Relaxed structures from a DFT study of the gas-phase ligand exchange TiF4 + Al(CH3)3 → Ti(CH3)F3 + Al(CH3)2F

They can include metastable forms and fragments. Learned potentials proposed many of the starting structures.

A free molecule (1 C, 3 F, 3 H and 1 Ti atoms, singlet), relaxed in ωB97X-D3(BJ):
8
pbc="F F F"
Ti 0.418 -0.764 0.432
C -0.456 0.832 -0.471
H -1.267 1.21 0.173
H 0.3 1.62 -0.621
H -0.866 0.517 -1.444
F -0.854 -1.958 0.623
F 1.692 -1.289 -0.655
F 1.032 -0.167 1.963

The products' complex (1 Al, 3 C, 4 F, 9 H and 1 Ti atoms, singlet), relaxed in ωB97X-D3(BJ):
18
pbc="F F F"
Ti 1.619 -0.968 -0.508
F 2.251 -2.456 0.176
F 0.562 0.754 -0.739
F 0.5 -0.739 1.105
F 3.065 -0.194 -1.113
Al -0.469 0.782 0.746
C 0.101 2.195 1.946
H 1.199 2.261 2.018
H -0.285 2.036 2.968
H -0.265 3.182 1.616
C -2.28 0.254 0.29
H -2.849 -0.055 1.183
H -2.841 1.082 -0.175
H -2.303 -0.591 -0.419
C 0.636 -1.778 -2.08
H -0.324 -2.15 -1.684
H 0.46 -1 -2.837
H 1.221 -2.613 -2.493

An intermediate (1 Al, 3 C, 4 F, 9 H and 1 Ti atoms, singlet), relaxed in ωB97X-D3(BJ):
18
pbc="F F F"
Ti 1.983 -0.962 0.433
F 2.12 -1.612 2.048
F 0.074 -1.636 0.425
F 2.271 -2.023 -0.924
F 3.498 -0.064 0.384
Al -0.8 -0.175 -0.066
C 1.045 1.016 0.139
H 1.673 1.314 -0.715
H 0.136 1.642 0.036
H 1.508 1.417 1.058
C -1.13 -0.197 -1.98
H -1.955 -0.882 -2.239
H -0.244 -0.531 -2.546
H -1.41 0.8 -2.362
C -2 0.388 1.354
H -1.491 0.431 2.332
H -2.433 1.385 1.162
H -2.846 -0.312 1.461
